Relaxed surfaces of CdAgInSe3 (I-42d)

Miller indices refer to the conventional cell with roughly a = 6.1 Å, c = 35.9 Å. A slab's termination, or an adsorbate's site, needn't be the most stable one. Unless it was free, the lattice is the bulk crystal's, which may come from another functional.

A (103) slab (8 Ag, 8 Cd, 8 In and 24 Se atoms), relaxed in r2SCAN+rVV10 with the first 21 atoms held:
48
Lattice="6.1147 0 0 -3.0574 20.0906 0 0 0 26.6642" pbc="T T F"
In 3.057 3.869 11.273
In 0 10.638 11.31
Cd 3.057 17.299 11.292
Se -1.504 15.266 11.927
Se 4.586 1.883 11.971
Se 1.504 8.621 11.953
Ag 0 19.927 12.64
Cd 0 6.556 12.652
Ag 3.057 13.276 12.664
Se 1.565 4.518 13.296
Se -1.527 11.229 13.332
Se 1.565 17.941 13.368
Ag 0 2.532 14.024
Ag 3.057 9.183 14
Cd 0 15.903 14.012
Se 1.529 0.486 14.693
Se 4.611 7.193 14.738
Se 1.504 13.838 14.711
Cd 3.057 5.16 15.372
In 0 11.821 15.354
In 3.057 18.59 15.391
Se 4.914 0.405 7.819
Ag 3.119 1.999 8.367
Se 1.624 16.517 9.191
Se 1.393 3.515 9.26
Cd 0.451 18.85 9.262
Se 4.547 10.217 9.372
In -0.002 1.425 9.893
Cd 3.588 8.14 10.428
Se 4.661 5.779 10.541
Se 1.76 12.449 10.46
In 0.517 14.616 10.508
Se -1.636 19.42 10.664
Se 4.483 3.01 16.043
Se 1.549 9.836 16.054
Se -1.447 16.683 16.118
Cd 3.535 14.352 16.238
In 3.07 0.913 16.765
In -0.099 7.95 16.8
Se 1.37 5.781 17.322
Se 1.384 18.887 17.39
Se -1.317 12.512 17.452
Cd 0.394 3.366 17.593
Ag 3.593 10.174 17.615
Ag 0.091 0.231 18.344
Ag 3.173 7.092 18.395
Se 1.91 1.781 18.942
Se -1.103 8.556 19.06

A (110) slab (12 Ag, 12 Cd, 12 In and 36 Se atoms), relaxed in r2SCAN+rVV10:
72
Lattice="8.6475 0 0 -4.3237 17.8747 0 0 0 25.2961" pbc="T T F"
Se 4.371 4.517 6.709
Se -0.055 10.28 6.714
Se -0.083 16.31 7.112
Se 4.356 16.371 7.087
Se 0.042 4.618 7.277
Se 4.319 10.424 7.264
In 6.407 3.554 7.78
Cd 2.01 9.276 7.796
Ag 2.374 3.486 7.925
Cd -2.057 9.203 7.869
In -2.212 15.202 7.921
Ag 2.165 15.276 7.898
Ag 0.035 11.411 9.036
Ag 4.334 5.563 9.077
Cd -0.004 17.863 9.209
Cd 4.253 17.867 9.238
Se 6.442 1.55 9.382
In 4.29 11.861 9.407
Se -2.074 13.141 9.427
Se 2.133 1.47 9.542
In 0.1 5.949 9.497
Se 2.288 7.331 9.506
Se 2.063 13.202 9.482
Se 6.466 7.232 9.576
Ag -2.139 14.875 11.442
Se 0.047 16.345 11.427
Se 4.265 16.276 11.416
Se 4.259 4.463 11.532
Se -0.014 10.355 11.506
Ag 6.455 3.004 11.616
Se 0.012 4.459 11.645
Se 4.358 10.389 11.567
In 2.128 14.789 11.556
In 2.135 2.949 11.685
Cd 6.482 8.814 11.711
Cd 2.191 8.87 11.685
In -0.027 11.886 13.611
Cd 0.029 17.808 13.611
Cd 4.32 17.751 13.585
Se 6.52 1.452 13.729
In 4.29 5.852 13.74
Ag 4.293 11.941 13.68
Se -2.15 13.396 13.651
Se 2.148 1.418 13.791
Se 2.097 13.4 13.764
Ag 0.022 5.937 13.855
Se 6.427 7.338 13.88
Se 2.209 7.408 13.869
Se 4.305 16.169 15.72
Se 4.225 4.265 15.814
Se -0.029 10.408 15.754
In -2.062 14.886 15.799
Se 0.126 16.269 15.791
In 6.452 2.923 15.889
Se 0.088 4.203 15.869
Se 4.281 10.488 15.914
Cd 2.158 8.925 16.087
Cd 6.415 8.929 16.058
Ag 2.172 14.5 16.219
Ag 2.197 2.474 16.26
Cd 0.104 0.266 17.427
In -0.05 6.264 17.375
Ag 4.327 6.339 17.398
Ag 0.212 12.423 17.371
Cd 4.172 0.339 17.5
In 4.245 12.492 17.516
Se 6.481 1.487 18.032
Se -2.12 13.555 18.019
Se 2.079 7.373 18.185
Se 6.518 7.434 18.209
Se 2.106 1.343 18.582
Se 2.209 13.454 18.587

A (103) slab (8 Ag, 8 Cd, 8 In and 24 Se atoms), relaxed in r2SCAN+rVV10 with the first 18 atoms held:
48
Lattice="6.1147 0 0 -3.0574 20.0906 0 0 0 24.6112" pbc="T T F"
Se 4.55 5.891 10.621
Se 1.527 12.625 10.612
Se -1.565 19.36 10.603
In 3.057 3.869 11.273
In 0 10.638 11.31
Cd 3.057 17.299 11.292
Se -1.504 15.266 11.927
Se 4.586 1.883 11.971
Se 1.504 8.621 11.953
Ag 0 19.927 12.64
Cd 0 6.556 12.652
Ag 3.057 13.276 12.664
Se 1.565 4.518 13.296
Se -1.527 11.229 13.332
Se 1.565 17.941 13.368
Ag 0 2.532 14.024
Ag 3.057 9.183 14
Cd 0 15.903 14.012
Se 1.949 7.242 7.516
Se -1.016 13.943 7.548
Se 5.071 0.492 7.672
Ag 3.244 2.049 8.183
Cd 0.102 8.696 8.233
Ag 3.248 15.449 8.155
Ag 3.385 12.632 8.889
Ag 0.361 5.852 8.954
Cd 0.399 19.061 8.984
Se 1.453 3.384 9.216
Se 4.461 10.09 9.29
Se 1.417 16.667 9.278
In -0.005 1.321 9.943
Cd 2.972 7.901 9.902
In -0.096 14.564 9.872
Se 1.445 0.41 14.632
Se 1.399 13.769 14.629
Se 4.549 7.132 14.659
In -0.039 11.715 15.504
In 3.114 18.392 15.48
Cd 3.078 5 15.575
In 3.557 0.867 16.056
Se -1.421 16.492 16.143
Se 4.724 3.082 16.18
In 0.508 7.635 16.151
Se 1.682 9.88 16.154
Cd 3.478 14.196 16.157
Se 1.33 5.646 17.347
Se -1.66 12.196 17.345
Se 1.476 19.019 17.319

A (105) slab (12 Ag, 12 Cd, 12 In and 36 Se atoms), relaxed in r2SCAN+rVV10 with the first 28 atoms held:
72
Lattice="6.1147 0 0 -3.0574 23.52 0 0 0 28.0843" pbc="T T F"
Se 4.587 9.195 11.413
Ag 3.057 7.05 11.59
Se 4.611 4.942 11.847
Cd 3.057 2.818 11.994
Se 4.55 0.654 12.188
In 0 22.056 12.355
Se 1.529 19.962 12.574
Ag 0 17.816 12.752
Se 1.565 15.716 13
Cd 0 13.584 13.156
Se 1.504 11.413 13.358
In 0 9.302 13.517
Se 1.527 7.208 13.737
In 0 5.113 13.957
Se 1.504 3.002 14.116
Cd 0 0.831 14.318
Se -1.492 22.219 14.473
Ag 3.057 20.119 14.722
Se -1.529 17.973 14.9
In 3.057 15.879 15.119
Se -1.565 13.761 15.286
Cd 3.057 11.597 15.48
Se 4.611 9.473 15.627
Ag 3.057 7.366 15.884
Se 4.587 5.22 16.06
Ag 3.057 3.075 16.237
Se 4.611 0.968 16.494
Cd 0 22.364 16.641
Se 4.415 9.021 7.238
Se 4.61 0.341 7.441
Se 4.602 4.535 7.501
Cd 3.449 6.819 8.015
Se 1.718 19.571 8.238
In 3.46 2.382 8.279
Se 1.615 11.067 8.748
Se 1.524 15.291 8.652
Ag 0.544 21.862 8.695
In -0.114 9.105 9.178
Cd 0.397 17.616 9.229
In 0.393 13.15 9.464
Se 1.372 6.953 9.566
Cd 0.035 4.709 9.656
Ag 5.671 0.406 9.798
Se 1.47 2.475 9.885
Se -1.558 22.018 10.256
In 3.026 19.928 10.408
Se -1.679 17.72 10.746
Cd 3.069 15.484 10.806
Ag 2.779 11.107 11.073
Se -1.596 13.275 11.053
Se 1.398 20.123 16.768
In -0.029 17.939 17.061
Se 1.495 15.839 17.205
Se 1.478 11.884 17.6
Ag -0.458 13.935 17.684
Cd 0.03 9.66 17.815
Se 1.394 7.419 17.916
In -0.057 5.241 18.239
Se 1.521 3.183 18.373
Cd 3.381 20.007 18.384
In -0.1 1.147 18.688
Se -1.71 22.446 18.67
Ag 3.578 15.941 18.77
In 3.467 11.95 19.21
Se -1.264 18.165 19.303
Cd 3.443 7.537 19.451
Ag 3.557 3.161 19.986
Se 4.621 9.805 19.99
Ag 0.081 23.506 20.008
Se -1.488 13.977 20.055
Se 4.69 5.513 20.376
Se 4.974 1.256 21.008

A (106) slab (20 Ag, 20 Cd, 20 In and 60 Se atoms), relaxed in r2SCAN+rVV10:
120
Lattice="6.1147 0 0 0 51.2254 0 0 0 23.0269" pbc="T T F"
Se 1.319 31.496 6.63
Se 1.717 27.285 6.701
Se 1.523 40.201 6.672
Se 1.439 44.437 6.79
Se 1.465 35.677 6.94
Se 1.567 9.992 6.983
Se 1.562 22.809 6.976
Se 1.388 48.571 7.141
Se 1.689 18.352 7.21
Se 1.722 5.641 7.449
Se 1.576 14.124 7.359
Se 1.413 1.458 7.531
Ag 0.601 25.129 7.516
Cd 0.331 29.203 7.546
Ag 0.464 38.025 7.451
Cd 0.258 42.226 7.54
In 0.266 33.507 7.654
Ag 0.562 20.607 7.756
In 0.431 11.946 8.046
Ag 0.546 7.919 8.055
Cd 0.382 16.337 8.086
In 0.482 46.341 8.137
In 0.241 50.564 8.233
Cd 0.271 3.766 8.334
Ag 2.65 31.249 8.853
Se 4.409 37.921 8.94
Cd 2.8 40.039 8.906
Se 4.557 24.939 9.032
Cd 2.936 27.024 8.97
In 2.989 35.761 9.026
In 2.985 22.81 9.055
Se 4.276 33.488 9.102
Se 4.456 29.32 9.2
Se 4.336 42.253 9.194
Ag 2.577 44.355 9.162
Se 4.549 20.701 9.255
Ag 2.57 9.932 9.372
In 3.041 18.591 9.373
Cd 3.13 14.186 9.519
Se 4.438 46.329 9.548
Ag 2.627 48.336 9.471
Se 4.51 7.946 9.558
Se 4.543 11.918 9.631
Cd 2.982 1.484 9.68
In 2.978 5.875 9.678
Se 4.51 16.415 9.691
Se 4.386 50.421 9.811
Se 4.41 3.636 9.946
Ag 0.014 33.506 10.993
Cd 5.984 37.861 11.022
Cd 6.033 24.958 11.178
Se 1.428 31.316 11.233
Se 1.449 35.74 11.16
Se 1.376 40.056 11.225
Ag 0.131 20.777 11.279
Se 1.614 22.943 11.319
Se 1.468 27.164 11.261
In 5.961 29.18 11.307
In 5.839 42.085 11.279
Se 1.531 18.546 11.513
Se 1.343 44.158 11.513
In 5.961 7.912 11.72
Se 1.614 14.149 11.708
Ag 0.131 16.314 11.748
In 5.839 46.231 11.748
Se 1.428 5.776 11.794
Se 1.468 9.928 11.766
Cd 6.033 12.133 11.849
Se 1.376 48.261 11.802
Se 1.449 1.351 11.867
Ag 0.014 3.585 12.034
Cd 5.984 50.455 12.005
Se 4.41 33.456 13.081
Se 4.386 37.895 13.216
Se 4.51 20.676 13.336
In 2.978 31.217 13.349
Cd 2.982 35.608 13.347
Se 4.543 25.173 13.396
Cd 3.13 22.905 13.508
Se 4.51 29.145 13.468
Se 4.438 41.987 13.479
Ag 2.627 39.981 13.556
In 3.041 18.5 13.654
Ag 2.57 27.159 13.655
Se 4.456 7.771 13.826
Se 4.549 16.39 13.772
Se 4.336 46.063 13.833
Se 4.276 3.603 13.925
Ag 2.577 43.962 13.865
In 2.989 1.33 14.001
Se 4.557 12.152 13.994
In 2.985 14.282 13.972
Cd 2.936 10.067 14.057
Cd 2.8 48.278 14.121
Se 4.409 50.396 14.086
Ag 2.65 5.843 14.174
Cd 0.271 33.326 14.693
In 0.241 37.752 14.794
Cd 0.382 20.754 14.941
In 0.482 41.976 14.89
In 0.431 25.146 14.981
Ag 0.546 29.173 14.972
Ag 0.562 16.485 15.271
In 0.266 3.584 15.373
Cd 0.331 7.888 15.481
Ag 0.601 11.962 15.511
Se 1.413 35.634 15.496
Cd 0.258 46.091 15.487
Se 1.722 31.45 15.578
Ag 0.464 50.292 15.576
Se 1.576 22.968 15.668
Se 1.689 18.74 15.817
Se 1.388 39.746 15.886
Se 1.567 27.099 16.044
Se 1.465 1.415 16.087
Se 1.562 14.282 16.051
Se 1.439 43.88 16.237
Se 1.717 9.807 16.326
Se 1.319 5.596 16.397
Se 1.523 48.116 16.355
